Relaxed surfaces of ErRh4B4 (Ccce)

Miller indices refer to the conventional cell with roughly a = 7.5 Å, b = 22.4 Å, c = 7.5 Å. A slab's termination, or an adsorbate's site, needn't be the most stable one. Unless it was free, the lattice is the bulk crystal's, which may come from another functional.

A (133) slab (120 B, 30 Er and 120 Rh atoms), relaxed in r2SCAN:
270
Lattice="15.7875 0 0 0.1022 17.4671 0 0 0 26.2138" pbc="T T F"
Rh 11.882 4.361 8.035
B 6.479 4.859 8.043
B 9.286 13.775 7.991
B 6.458 16.348 8.057
Rh 1.257 4.595 8.153
B 9.16 7.792 8.166
Rh 14.467 13.216 8.224
Rh 3.867 7.565 8.279
B 3.489 13.494 8.259
Rh 1.315 16.467 8.296
B 13.544 3.249 8.448
B 15.282 3.311 8.38
Rh 7.924 3.478 8.429
Rh 14.418 7.709 8.351
Rh 10.595 12.271 8.409
B 11.9 16.966 8.387
Er 14.435 0.582 8.512
Rh 5.234 3.242 8.508
B 5.436 6.167 8.547
B 12.722 6.301 8.502
B 12.758 12.006 8.451
B 2.926 15.145 8.509
B 15.413 15.183 8.512
Er 9.23 0.564 8.615
B 10.229 3.25 8.599
Rh 2.511 11.707 8.591
Rh 7.923 12.211 8.621
Er 3.954 0.627 8.7
B 2.858 3.252 8.702
B 0.34 6.462 8.703
Er 1.121 9.194 8.727
Er 6.826 9.411 8.662
Er 11.72 9.363 8.653
Rh 5.133 12.144 8.677
Rh 7.836 15.038 8.748
Rh 10.666 15.182 8.74
Rh 7.795 6.363 8.819
B 2.128 6.496 8.78
B 0.228 11.948 8.772
Rh 1.087 2.029 8.944
Rh 10.597 6.58 8.878
Rh 5.06 15.104 8.893
B 3.996 10.342 9.017
Rh 14.263 10.654 8.982
B 12.263 13.622 8.996
Rh 13.341 15.517 8.965
Rh 11.893 1.916 9.06
Rh 14.448 5.192 9.138
B 6.649 1.902 9.178
B 9.436 4.781 9.176
B 9.335 10.744 9.26
Rh 1.282 13.974 9.254
Rh 3.713 5.184 9.518
B 6.523 13.57 9.508
B 3.997 8.841 9.861
Rh 6.77 17.242 9.867
B 1.206 0.125 9.981
B 3.899 3.008 10.146
Rh 9.269 8.528 10.085
B 14.317 8.777 10.069
B 1.244 11.718 10.211
B 6.571 11.894 10.298
Rh 5.473 7.293 10.36
Rh 11.831 17.13 10.435
Rh 14.419 2.735 10.452
Rh 12.967 7.042 10.515
Rh 2.843 16.051 10.463
Rh 9.344 2.977 10.619
Rh 12.002 11.67 10.558
Rh 15.688 15.87 10.554
B 8.359 15.964 10.615
B 7.562 1.624 10.717
B 10.156 15.878 10.675
Er 11.857 4.362 10.801
Er 1.292 4.455 10.827
Rh 15.757 7.224 10.78
Rh 2.667 7.345 10.766
B 7.576 7.26 10.758
B 10.221 10.382 10.79
B 4.99 16.155 10.783
B 0.304 1.414 10.853
Er 6.553 4.433 10.888
B 10.83 7.209 10.876
B 13.466 10.149 10.877
Rh 5.34 10.222 10.948
Er 4.014 13.146 10.934
Er 9.259 13.154 10.861
Er 14.591 13.178 10.931
Rh 2.612 10.21 11.019
B 13.524 15.89 11.013
B 10.909 1.61 11.066
B 12.696 1.589 11.068
Rh 5.401 1.743 11.132
Rh 9.115 5.811 11.144
Rh 11.806 14.488 11.099
Rh 2.506 1.548 11.175
Rh 8.063 10.586 11.2
B 14.404 5.611 11.312
Rh 15.669 10.242 11.286
Rh 6.614 14.853 11.294
B 1.426 14.536 11.381
Rh 9.181 0.377 11.457
B 4.12 5.875 11.529
B 6.818 8.752 11.482
B 3.989 0.049 11.564
Rh 11.685 9.063 11.737
Rh 14.286 0.36 11.845
B 1.296 8.721 11.798
Rh 4.002 3.752 12.17
B 14.489 4.064 12.188
Rh 1.523 12.431 12.196
B 11.689 6.909 12.383
Rh 6.561 12.419 12.424
B 11.83 12.741 12.376
B 9.031 4.036 12.46
B 1.328 7.097 12.513
B 14.516 15.679 12.453
Rh 9.205 15.429 12.628
Rh 0.137 2.518 12.705
Rh 7.733 2.252 12.811
Rh 6.677 6.941 12.757
Rh 13.351 11.232 12.763
Rh 4.13 15.697 12.821
Rh 10.375 11.064 12.874
B 4.874 11.174 12.934
B 2.356 14.355 12.908
Rh 10.487 2.506 13.037
Rh 13.171 2.584 12.997
Er 14.419 8.349 12.996
B 3.115 11.21 12.961
Er 1.373 17.114 13.03
B 5.554 2.5 13.149
B 2.31 2.602 13.068
B 8.181 5.435 13.146
B 4.937 5.537 13.064
Er 3.959 8.372 13.109
B 15.518 11.439 13.109
B 10.862 14.064 13.104
Er 6.635 17.132 13.104
Rh 13.108 5.452 13.217
Rh 15.792 5.53 13.177
Er 9.22 8.389 13.183
Er 11.961 17.155 13.218
B 8.238 11.148 13.306
B 5.719 14.33 13.279
B 7.478 14.293 13.253
Rh 0.218 14.439 13.339
Rh 2.758 5.785 13.403
Rh 6.464 9.807 13.393
Rh 3.814 1.095 13.457
Rh 10.354 5.518 13.509
Rh 13.029 14.271 13.451
Rh 1.388 10.074 13.586
B 9.163 0.94 13.701
B 14.589 1.128 13.831
B 1.46 4 13.754
B 11.865 9.825 13.761
B 14.55 12.763 13.838
Rh 4.032 13.085 13.79
B 11.79 3.972 14.026
Rh 6.489 4.285 14.044
Rh 9.07 13.072 14.018
Rh 11.992 7.677 14.368
B 9.298 16.782 14.416
Rh 14.696 16.44 14.477
B 6.502 7.988 14.65
B 6.371 2.161 14.685
B 3.775 16.751 14.731
Rh 1.31 7.659 14.756
B 9.168 10.967 14.833
B 11.875 2.425 14.901
Rh 3.979 10.651 14.92
Rh 10.711 15.261 14.928
Rh 7.985 6.488 15.039
Rh 2.53 14.917 15.013
Rh 1.376 2.225 15.07
Rh 5.09 6.293 15.082
B 13.582 6.448 15.146
B 15.369 6.427 15.148
Rh 14.575 11.015 15.115
B 12.857 9.614 15.201
Rh 7.981 15.293 15.195
B 15.448 0.827 15.338
Er 3.938 3.604 15.326
Er 11.79 12.325 15.282
Er 6.579 12.358 15.28
Rh 5.253 15.282 15.266
B 12.915 15.354 15.337
Rh 7.823 0.691 15.448
Rh 10.521 0.812 15.434
Er 9.199 3.582 15.387
Er 14.421 3.674 15.413
B 10.187 6.623 15.361
B 5.603 9.349 15.431
Er 1.335 12.35 15.352
B 0.372 15.121 15.424
B 2.915 0.776 15.456
B 2.929 6.413 15.497
B 0.437 9.626 15.539
Rh 1.147 5.06 15.595
B 2.234 9.539 15.599
Rh 13.312 0.995 15.699
Rh 10.693 9.634 15.66
Rh 14.378 13.834 15.655
Rh 11.86 5.301 15.762
Rh 14.55 8.373 15.778
Rh 7.75 9.452 15.75
Rh 5.018 0.743 15.854
B 4.022 13.609 15.916
B 9.349 13.786 16.003
B 6.592 5.028 16.068
B 12.063 16.727 16.145
Rh 1.324 16.976 16.128
B 9.285 7.911 16.233
Rh 3.824 8.262 16.347
B 6.596 16.662 16.352
Rh 6.778 2.852 16.696
B 4.071 11.934 16.706
B 1.055 3.256 17.038
B 3.842 6.135 17.036
Rh 9.311 11.53 16.96
B 1.258 14.76 16.954
Rh 11.83 2.845 17.076
Rh 14.385 6.12 17.153
Rh 13.039 9.986 17.249
B 14.117 11.881 17.218
Rh 12.118 14.849 17.231
B 6.597 15.162 17.197
Rh 15.681 1.456 17.336
Rh 9.404 6.007 17.27
Rh 5.533 10.399 17.321
B 8.363 1.54 17.434
Rh 2.696 1.673 17.395
B 10.365 13.556 17.441
B 10.15 1.575 17.51
B 7.633 4.785 17.511
Er 6.537 7.409 17.514
Rh 15.714 10.321 17.474
Rh 2.757 10.466 17.465
Rh 5.46 13.359 17.537
Er 9.472 16.309 17.487
B 0.261 4.786 17.615
Er 1.261 7.472 17.599
Rh 2.67 13.293 17.593
Rh 8.082 13.796 17.623
Er 3.767 16.092 17.552
Er 14.661 16.14 17.561
B 13.557 1.736 17.712
B 5.055 1.869 17.666
Rh 5.257 4.794 17.705
Er 11.843 7.455 17.702
B 10.967 10.321 17.702
B 7.667 10.359 17.705
Rh 2.567 4.558 17.784
B 10.996 4.725 17.834
B 12.735 4.788 17.766
B 14.481 8.537 17.827
Rh 15.785 13.233 17.805
B 13.623 13.497 17.763
Rh 11.861 0.327 17.863
Rh 6.624 0.471 17.935
Rh 9.278 9.037 17.918
B 1.331 0.244 18.047
B 7.104 12.009 17.955
Rh 11.914 12.287 17.99
Rh 9.234 3.441 18.061
B 4.012 3.177 18.171
Rh 14.397 3.675 18.178
B 4.135 9.155 18.157
B 1.307 11.729 18.223

A (191) slab (120 B, 30 Er and 120 Rh atoms), relaxed in r2SCAN:
270
Lattice="10.5645 0 0 -2.6165 26.2457 0 0 0 26.0256" pbc="T T F"
B 6.763 5.555 7.992
B 4.096 8.522 8.029
B 3.861 14.297 7.963
B 6.492 17.266 8.042
Rh 1.143 22.625 7.977
B 6.825 23.064 8.018
Rh 1.355 5.175 8.133
Rh -1.316 13.929 8.123
B 4.022 25.968 8.089
Rh 9.245 8.318 8.219
Rh 1.354 17.05 8.202
Rh -1.229 25.841 8.233
Rh 5.261 21.75 8.298
B 3.075 3.966 8.38
Rh 5.291 4.206 8.398
B 0.464 7.119 8.448
B 7.533 12.717 8.369
Rh 5.33 12.955 8.365
B -0.429 15.869 8.436
B 2.929 21.629 8.436
Rh 7.955 3.91 8.525
B 7.726 6.914 8.537
Rh 2.674 12.662 8.525
B 2.863 15.627 8.519
Rh 7.923 21.338 8.463
B 7.693 24.535 8.488
B 0.444 24.561 8.481
Er 4.074 1.282 8.6
Er 9.163 1.302 8.632
B -0.209 3.911 8.638
Er 6.573 10.011 8.582
Er 1.394 10.135 8.612
B 0.248 12.683 8.645
Er -1.35 18.847 8.614
Er 4.014 18.785 8.607
Rh 5.387 7.031 8.731
Rh 5.199 15.781 8.73
B -0.315 21.394 8.67
Rh 5.461 24.601 8.738
Rh 2.602 7.439 8.768
Rh 7.993 16.186 8.782
Rh 2.609 24.753 8.816
Rh 1.551 2.642 8.904
Rh 9.059 11.399 8.901
Rh 1.512 20.123 8.87
B 3.613 5.542 8.954
B 6.987 14.284 8.981
B 6.49 2.591 9.135
B 4.158 11.352 9.124
B 6.393 20.155 9.204
B 3.85 23.026 9.153
Rh -1.236 23.408 9.347
Rh 9.51 5.905 9.375
Rh 1.1 14.64 9.382
B 1.405 0.761 9.896
B 9.163 9.506 9.877
B 1.436 18.25 9.88
Rh 6.513 0.489 9.999
Rh 4.234 9.201 9.98
Rh 6.348 17.942 9.984
B 9.352 3.701 10.09
B 1.264 12.435 10.083
B -1.324 21.224 10.118
Rh 0.196 8.125 10.372
Rh -0.161 16.846 10.35
Rh 3.784 21.148 10.428
Rh 7.794 25.555 10.391
Rh 3.777 3.604 10.487
Rh 7.857 7.753 10.517
Rh 6.816 12.378 10.478
Rh 2.772 16.506 10.468
Rh 0.172 25.316 10.516
B 5.585 2.358 10.702
B 5.656 7.805 10.74
B 2.386 8.163 10.71
B 5.043 11.105 10.693
B 8.202 16.928 10.737
B 5.648 25.519 10.669
B 2.313 2.053 10.8
Er 1.325 5.097 10.841
Er 6.599 5.168 10.815
B 8.272 10.807 10.787
Er -1.303 13.853 10.837
Er 4.004 13.907 10.811
B 4.946 16.566 10.769
B 2.31 19.589 10.769
B 5.568 19.823 10.753
Er 1.255 22.61 10.777
Er 6.585 22.604 10.802
B 2.333 25.397 10.798
Rh 7.796 2.538 11.05
Rh 3.801 6.56 11.05
Rh 2.844 11.238 11.036
Rh 6.774 15.293 11.037
Rh 0.065 2.163 11.126
Rh -0.065 10.917 11.144
Rh 0.101 19.702 11.102
Rh 7.76 19.929 11.055
Rh 4.123 24.091 11.083
B 9.046 0.725 11.445
B 9.443 6.588 11.398
B 1.192 15.351 11.408
B -1.403 24.051 11.384
B 1.503 9.519 11.476
B -1.414 18.242 11.505
Rh 6.476 9.776 11.649
Rh 4.143 1.062 11.687
Rh 4.091 18.515 11.672
Rh 9.435 4.426 12.134
Rh 1.167 13.164 12.086
Rh -1.465 21.939 12.141
B 3.821 4.712 12.284
B 6.489 7.636 12.287
B 6.761 13.487 12.308
B 4.072 16.404 12.311
B 4.01 22.208 12.262
B 1.457 25.145 12.316
Rh 5.413 3.29 12.671
Rh 1.499 7.659 12.686
Rh 5.191 12.006 12.656
Rh -1.417 16.358 12.663
Rh 2.484 20.702 12.663
Rh 6.415 25.079 12.675
Rh 2.471 2.951 12.787
Rh 8.081 11.694 12.77
Rh 5.398 20.528 12.799
B -0.297 6.336 12.939
B 0.367 15.043 12.941
B -2.313 23.814 12.903
Er 1.292 0.33 12.999
Er 6.564 0.354 13.031
B 7.616 3.359 13.003
B 2.949 6.076 13.023
Er 4.001 9.081 12.995
Er 9.273 9.105 13.027
B 2.978 12.197 12.972
Er 1.342 17.849 12.963
B 0.329 20.806 12.97
B 0.297 3.1 13.087
B -0.304 11.866 13.123
B 7.619 14.875 13.056
Er 6.606 17.832 13.063
B 7.581 20.638 13.085
B 4.97 23.484 13.054
Rh 8.093 6.484 13.238
Rh 2.551 15.153 13.227
Rh 9.065 1.776 13.34
Rh -0.133 23.987 13.256
Rh 5.152 6.145 13.354
Rh 1.534 10.602 13.35
Rh 5.464 14.979 13.363
Rh -1.199 19.323 13.362
Rh 2.757 23.675 13.37
B 4.076 1.799 13.739
B 6.743 4.723 13.742
B 6.491 10.536 13.709
B 3.876 19.277 13.714
B 1.187 22.194 13.718
B 3.938 13.473 13.763
Rh 1.13 5.009 13.892
Rh -1.151 13.742 13.885
Rh 6.781 22.517 13.94
Rh 6.422 8.374 14.339
Rh 3.857 17.165 14.354
Rh 1.472 25.905 14.376
B -1.203 17.439 14.521
B 6.445 26.162 14.549
B 1.121 2.847 14.628
B 1.519 8.71 14.581
B 9.351 11.63 14.642
B 6.756 20.33 14.618
Rh -0.065 7.272 14.899
Rh 3.825 11.59 14.942
Rh 7.847 15.979 14.924
Rh 8.013 24.764 14.881
Rh 6.763 2.875 14.976
Rh 2.769 6.897 14.976
Rh 0.188 15.752 14.971
Rh 1.175 20.387 14.988
Rh 5.104 24.442 14.99
Er 3.966 4.267 15.211
Er 9.239 4.338 15.185
B 8.251 7.382 15.225
B 5.616 10.284 15.227
Er 1.363 13.077 15.224
Er 6.693 13.071 15.248
Er -1.314 21.827 15.189
Er 3.944 21.774 15.214
B -0.324 24.874 15.238
B 8.179 1.272 15.315
B 4.908 1.63 15.285
B 4.979 7.077 15.324
B 2.38 15.858 15.273
B 5.638 16.092 15.257
B -0.254 18.753 15.288
B 3.003 19.115 15.257
B 2.905 24.576 15.333
B 2.3 10.162 15.357
Rh 2.708 1.683 15.509
Rh 6.787 5.831 15.538
Rh 7.776 10.365 15.51
Rh 1.132 23.303 15.548
Rh 0.154 10.126 15.634
Rh 4.164 14.533 15.598
Rh 5.176 19.175 15.558
Rh 10.368 1.31 15.653
Rh 8.109 18.835 15.675
B 1.213 5.734 15.935
B -1.292 14.456 15.907
B 6.684 23.245 15.942
Rh 6.331 0.234 16.045
Rh 4.051 8.946 16.026
Rh 1.6 17.738 16.041
B 9.159 8.674 16.13
B 6.512 17.43 16.145
B -1.215 26.175 16.149
Rh 6.848 21.041 16.644
Rh 1.055 3.53 16.65
Rh 9.184 12.273 16.679
B 1.555 15.526 16.822
B 4.075 6.844 16.89
B 4.098 12.655 16.872
B 3.79 24.329 16.902
B 0.961 21.397 17.045
B 6.951 3.893 17.072
Rh 9.013 6.793 17.121
Rh -1.111 24.281 17.124
Rh 5.339 10.928 17.21
Rh 6.436 15.558 17.156
Rh -0.045 19.495 17.244
Rh 7.962 1.996 17.258
Rh 5.178 2.404 17.295
Rh 2.487 11.08 17.287
Rh 2.749 19.9 17.296
B 0.209 5.524 17.388
Er 1.401 8.134 17.393
Er 6.491 8.153 17.425
B 8.263 14.287 17.356
Er -1.266 16.834 17.412
Er 3.934 16.896 17.419
B 7.7 22.998 17.38
Er 6.554 25.546 17.413
Er 1.375 25.67 17.444
B 2.838 2.521 17.488
Rh 2.609 5.526 17.501
B 0.255 11.146 17.537
B 7.504 11.119 17.545
B 5.085 20.054 17.507
Rh 5.274 23.018 17.5
B 10.101 2.316 17.578
Rh 5.273 5.229 17.627
B 7.489 5.469 17.646
B 5.019 14.051 17.59
Rh 0.025 14.343 17.563
B 8.377 19.812 17.59
Rh 2.687 13.931 17.728
Rh 2.618 22.726 17.66
B 0.415 22.964 17.656
Rh 1.32 1.117 17.807
Rh 9.177 9.84 17.793
Rh 6.594 18.631 17.823
Rh 9.21 4.26 17.893
B 3.926 9.713 17.937
Rh -1.301 21.752 17.903
B 6.469 0.913 17.996
B 3.802 3.88 18.034
B 1.123 12.617 18.007
Rh 6.805 13.056 18.048
B 1.457 18.415 17.983
B 4.087 21.383 18.062

A (221) slab (96 B, 24 Er and 96 Rh atoms), relaxed in r2SCAN:
216
Lattice="11.7368 0 0 2.3749 16.5395 0 0 0 28.0358" pbc="T T F"
B 10.556 2.223 8.022
Rh 3.069 14.493 8.034
Rh 7.367 14.543 7.961
Er 10.176 15.281 7.988
Rh 6.753 1.699 8.106
Rh 5.354 16.504 8.149
B 8.914 1.52 8.17
Rh 0.942 1.909 8.372
Rh 7.359 5.904 8.414
B 10.46 12.567 8.399
B 8.866 12.975 8.371
Rh 10.451 0.07 8.463
Er 3.942 2.726 8.452
Rh 11.186 4.111 8.632
B 7.451 16.528 8.587
B 6.546 3.833 8.663
Rh 3.269 5.631 8.656
B 5.379 5.176 8.842
B 3.25 16.32 8.78
B 9.436 5.583 8.92
Rh 3.948 9.774 8.881
B 1.525 3.97 8.992
Er 12.097 6.796 9.022
B 7.134 7.928 9.013
Rh 11.626 9.591 9.038
Rh 8.617 3.435 9.057
Rh 12.339 13.655 9.1
B 3.117 7.761 9.191
B 7.393 12.819 9.18
B 5.922 9.31 9.275
Rh 9.178 7.697 9.427
B 1.945 9.092 9.416
Er 8.771 10.598 9.451
B 11.486 11.723 9.471
B 3.805 11.802 9.465
B 2.685 13.165 9.55
Rh 5.162 7.261 9.588
B 2.09 0.752 9.823
B 6.125 0.814 9.793
Rh 5.882 11.364 9.928
Er 5.255 14.397 9.934
Rh 8.26 0.803 10.105
Rh 1.764 11.144 10.054
B 11.971 15.501 10.077
B 2.556 4.733 10.267
B 10.261 4.813 10.309
Rh 8.311 15.292 10.333
Rh 10.003 13.247 10.391
Rh 2.328 15.13 10.538
Rh 4.141 0.762 10.631
Er 11.136 1.735 10.616
Rh 6.398 2.789 10.64
B 10.682 8.803 10.643
Rh 2.317 2.685 10.858
Rh 4.661 4.792 10.912
B 10.354 15.279 10.899
Rh 12.313 4.75 11.109
Er 7.614 5.566 11.057
Rh 2.813 6.729 11.144
Rh 7.002 8.76 11.09
B 8.466 2.753 11.176
B 9.116 8.445 11.426
Rh 12.752 8.699 11.424
Rh 11.131 10.885 11.518
Rh 7.54 12.788 11.454
B 4.354 2.681 11.57
Rh 10.511 6.711 11.582
Er 4.044 9.546 11.578
Rh 3.504 12.62 11.574
B 4.907 6.78 11.733
Rh 1.665 0.117 11.901
B 6.714 10.755 11.921
B 5.521 12.054 12.041
B 12.6 6.6 12.15
B 13.206 10.692 12.196
B 9.525 12.314 12.172
Er 12.325 13.439 12.164
B 7.245 14.79 12.175
Rh 9.979 3.873 12.251
Rh 11.684 16.242 12.295
B 3.287 14.63 12.434
B 6.035 16.068 12.407
B 5.579 3.613 12.505
Rh 8.736 10.314 12.641
B 13.807 15.923 12.623
Er 6.408 0.762 12.665
B 9.122 1.902 12.678
B 6.097 7.635 12.732
Rh 9.337 14.509 12.684
B 1.427 2.059 12.779
B 12.015 3.42 12.84
Rh 5.308 14.036 12.931
B 2.104 7.584 13.021
Rh 3.465 1.514 13.249
Er 2.901 4.673 13.222
Rh 8.244 7.536 13.174
Rh 7.583 3.326 13.333
B 9.566 5.765 13.259
B 2.597 11.531 13.268
Rh 11.136 1.409 13.432
Rh 5.894 5.542 13.435
B 10.391 11.576 13.509
Rh 11.643 5.403 13.741
Er 11.113 8.561 13.733
Rh 4.15 7.542 13.764
Rh 6.369 9.497 13.763
B 7.965 5.447 13.965
Rh 2.372 9.486 13.986
Rh 4.615 11.475 14.05
B 10.758 15.514 14.071
Rh 12.355 11.464 14.273
Er 7.611 12.4 14.303
Rh 2.837 13.419 14.272
Rh 7.081 15.558 14.295
B 8.333 9.385 14.526
Rh 5.213 3.012 14.604
Rh 12.83 15.419 14.601
Rh 8.766 1.096 14.703
Rh 1.147 2.908 14.786
B 4.39 9.43 14.768
B 9.158 15.197 14.777
Er 4.086 16.288 14.814
Rh 10.48 13.425 14.862
B 4.883 13.377 15.014
Rh 1.679 6.925 15.105
B 4.334 1.001 15.196
B 3.186 2.362 15.257
B 12.627 13.326 15.304
B 7.227 2.519 15.357
Er 9.941 3.659 15.371
B 4.917 5.038 15.413
Rh 9.386 6.452 15.351
Rh 9.988 10.647 15.395
B 10.77 0.808 15.531
B 0.952 4.893 15.629
B 3.7 6.331 15.602
Rh 7.04 4.72 15.741
Rh 6.37 0.549 15.785
B 5.518 10.269 15.84
B 11.479 6.171 15.86
Er 6.399 7.522 15.872
B 9.199 8.647 15.863
B 6.124 14.361 15.886
B 1.466 8.907 15.995
Rh 2.947 4.305 16.135
B 12.01 10.206 16.115
B 2.08 14.181 16.303
B 0.258 1.74 16.466
Rh 3.483 8.341 16.462
Rh 7.593 10.076 16.518
Er 2.943 11.415 16.458
Rh 8.213 14.25 16.454
Rh 11.184 8.173 16.582
Rh 5.972 12.262 16.612
B 9.608 12.517 16.61
B 7.883 1.668 16.86
Rh 11.722 12.201 16.945
Rh 4.174 14.232 16.892
Rh 6.411 16.211 16.927
Er 11.11 15.395 16.979
B 8.37 5.682 17.137
Rh 2.326 16.169 17.124
Rh 2.295 1.737 17.178
Rh 9.951 1.633 17.396
Er 5.213 2.686 17.42
Rh 12.208 3.66 17.405
B 8.042 12.158 17.393
Rh 4.659 5.832 17.497
Rh 8.721 7.714 17.645
Rh 10.413 5.669 17.703
B 8.463 16.148 17.726
B 4.431 16.228 17.769
Rh 8.089 3.618 17.931
B 6.753 5.46 17.958
Rh 5.223 9.817 17.982
Er 1.732 6.564 18.102
Rh 12.842 9.597 18.108
B 10.224 3.607 18.243
B 2.522 3.669 18.213
Rh 13.562 13.7 18.448
B 4.302 7.796 18.486
B 3.182 9.159 18.571
B 7.238 9.239 18.565
Er 9.953 10.363 18.585
B 5.042 11.869 18.62
Rh 9.546 13.264 18.608
B 12.802 11.651 18.76
B 3.87 13.2 18.845
Rh 6.385 7.306 18.936
B 11.331 8.142 18.856
B 3.087 0.451 19.043
Rh 7.732 0.987 18.979
Rh 7.097 11.371 18.998
B 11.589 13.033 19.022
Er 6.627 14.165 19.014
B 9.288 15.379 19.115
Rh 3.039 11.187 19.155
B 13.345 15.785 19.194
B 3.737 4.641 19.256
Rh 5.163 0.31 19.403
B 9.803 0.589 19.373
B 11.273 4.433 19.448
Rh 3.718 15.33 19.38
Er 0.67 1.696 19.584
Rh 5.898 4.352 19.573
B 8.264 8.394 19.637
Rh 11.365 15.057 19.622
Rh 3.67 2.512 19.663
B 9.857 7.986 19.664
Rh 9.596 2.723 19.93
B 7.436 2.901 19.866
Rh 1.633 4.457 19.887
B 5.793 2.199 20.013
Er 8.548 5.68 20.047
Rh 3.918 6.469 20.002
Rh 11.357 6.418 20.075

A (100) slab (72 B, 18 Er and 72 Rh atoms), relaxed in r2SCAN:
162
Lattice="7.4741 0 0 0 22.2545 0 0 0 26.4796" pbc="T T F"
Er 1.576 1.725 7.935
Er 1.94 16.723 7.934
Er 5.328 20.451 7.914
B 0.526 19.126 8.527
B 6.835 17.902 8.573
B 6.532 0.618 8.705
Rh 4.372 1.007 8.665
B 4.226 3.102 8.689
B 3.018 4.342 8.745
Rh 6.879 10.061 8.691
Rh 3.115 12.216 8.667
B 3.152 14.331 8.66
B 4.373 15.518 8.689
Rh 0.68 21.255 8.661
B 2.835 21.636 8.691
Rh 4.69 17.627 8.838
Rh 6.388 2.733 8.887
Rh 0.933 4.607 8.903
Rh 2.819 6.463 8.924
B 0.743 6.74 8.904
B 6.921 8.009 8.86
Rh 4.829 8.338 8.935
Rh 1.082 13.926 8.92
Rh 6.578 15.819 8.895
Rh 2.64 19.502 8.855
B 4.811 10.435 9.007
B 1.097 11.793 9.005
B 6.587 21.643 10.041
B 2.846 0.578 10.09
B 0.817 10.444 10.137
B 4.563 11.833 10.066
Rh 4.67 4.63 10.234
Rh 4.858 13.918 10.171
Rh 6.471 19.502 10.235
Rh 2.706 2.724 10.318
B 6.774 4.327 10.306
Rh 6.572 6.457 10.32
B 4.416 6.73 10.327
Rh 1.114 8.362 10.284
B 0.705 15.531 10.304
Rh 0.932 17.644 10.31
B 3.068 17.905 10.285
B 4.344 19.181 10.29
B 0.57 3.05 10.362
B 3.202 8.06 10.401
B 6.923 14.232 10.369
Rh 2.892 15.764 10.444
Rh 0.628 0.915 10.528
Rh 3.066 10.21 10.487
Rh 6.82 12.08 10.489
Rh 4.361 21.321 10.512
Er 5.538 1.826 11.335
Er 1.877 5.528 11.382
Er 5.675 9.277 11.355
Er 1.909 12.974 11.374
Er 5.637 16.73 11.369
Er 1.824 20.416 11.377
Rh 4.52 12.069 12.208
Rh 6.708 21.343 12.209
Rh 2.97 0.879 12.268
Rh 0.802 10.227 12.279
B 4.332 14.279 12.265
B 4.307 4.349 12.391
B 0.663 8.018 12.392
B 6.867 19.18 12.416
Rh 0.938 2.732 12.518
B 3.068 3.064 12.468
Rh 6.482 4.563 12.46
Rh 4.684 6.5 12.467
B 6.856 6.724 12.457
Rh 2.809 8.381 12.532
Rh 6.475 13.926 12.504
Rh 0.942 15.734 12.469
Rh 2.74 17.712 12.461
B 0.59 17.884 12.503
Rh 4.724 19.468 12.468
B 0.788 0.601 12.631
B 2.989 10.525 12.604
B 6.719 11.791 12.615
B 3.084 15.542 12.57
B 4.509 21.588 12.63
B 4.525 0.601 13.849
B 0.772 21.588 13.85
Rh 6.546 8.381 13.947
B 6.726 10.525 13.876
B 2.982 11.791 13.865
B 6.821 15.542 13.91
Rh 4.675 2.732 13.961
B 6.805 3.064 14.011
Rh 2.745 4.563 14.02
Rh 0.946 6.5 14.012
B 3.119 6.724 14.022
Rh 2.738 13.926 13.976
Rh 4.679 15.734 14.011
Rh 6.477 17.712 14.018
B 4.327 17.884 13.976
Rh 0.987 19.468 14.012
B 0.57 4.349 14.089
B 4.401 8.018 14.088
B 3.13 19.18 14.064
Rh 6.707 0.879 14.211
Rh 4.539 10.227 14.201
B 0.595 14.279 14.215
Rh 0.783 12.069 14.272
Rh 2.971 21.343 14.27
Er 1.801 1.826 15.144
Er 5.614 5.528 15.098
Er 1.938 9.277 15.125
Er 5.646 12.974 15.106
Er 1.899 16.73 15.11
Er 5.561 20.416 15.103
Rh 4.365 0.915 15.951
Rh 6.803 10.21 15.993
Rh 3.083 12.08 15.991
Rh 6.629 15.764 16.036
Rh 0.624 21.321 15.968
B 4.307 3.05 16.117
B 6.939 8.06 16.078
B 3.186 14.232 16.111
Rh 6.443 2.724 16.162
B 3.037 4.327 16.173
Rh 0.933 4.63 16.245
Rh 2.835 6.457 16.159
B 0.679 6.73 16.153
Rh 4.851 8.362 16.196
B 4.442 15.531 16.176
Rh 4.669 17.644 16.17
B 6.805 17.905 16.194
B 0.607 19.181 16.19
Rh 2.734 19.502 16.245
B 4.554 10.444 16.343
Rh 1.121 13.918 16.308
B 6.583 0.578 16.389
B 0.826 11.833 16.414
B 2.85 21.643 16.438
Rh 1.092 8.338 17.544
B 1.074 10.435 17.473
B 4.834 11.793 17.475
Rh 2.651 2.733 17.593
Rh 4.67 4.607 17.576
Rh 6.556 6.463 17.555
B 4.48 6.74 17.575
B 3.184 8.009 17.62
Rh 4.819 13.926 17.559
Rh 2.841 15.819 17.584
Rh 0.953 17.627 17.642
Rh 6.377 19.502 17.624
B 6.755 4.342 17.735
B 2.795 0.618 17.775
Rh 0.635 1.007 17.814
B 0.489 3.102 17.79
Rh 3.142 10.061 17.789
Rh 6.852 12.216 17.812
B 6.889 14.331 17.82
B 0.636 15.518 17.791
Rh 4.417 21.255 17.819
B 6.572 21.636 17.789
B 3.098 17.902 17.906
B 4.263 19.126 17.953
Er 5.313 1.725 18.545
Er 5.677 16.723 18.545
Er 1.591 20.451 18.565
